Relaxed crystal structures

Fe2Ge2Si (P4/mmm), relaxed in r2SCAN:
{"group": "P4/mmm", "cell": {"a": 2.769, "c": 8.149}, "sites": [["Si", "1a", 0, 0, 0], ["Fe", "2h", 0.5, 0.5, 0.1684], ["Ge", "2g", 0, 0, 0.3475]]}

Fe2Sn2Si (Cmme), relaxed in r2SCAN:
{"group": "Cmme", "cell": {"a": 4.3, "b": 18.356, "c": 4.389}, "sites": [["Fe", "8m", 0, 0.1864, 0.2245], ["Sn", "8m", 0, 0.0837, 0.7482], ["Si", "4g", 0, 0.25, 0.7119]]}
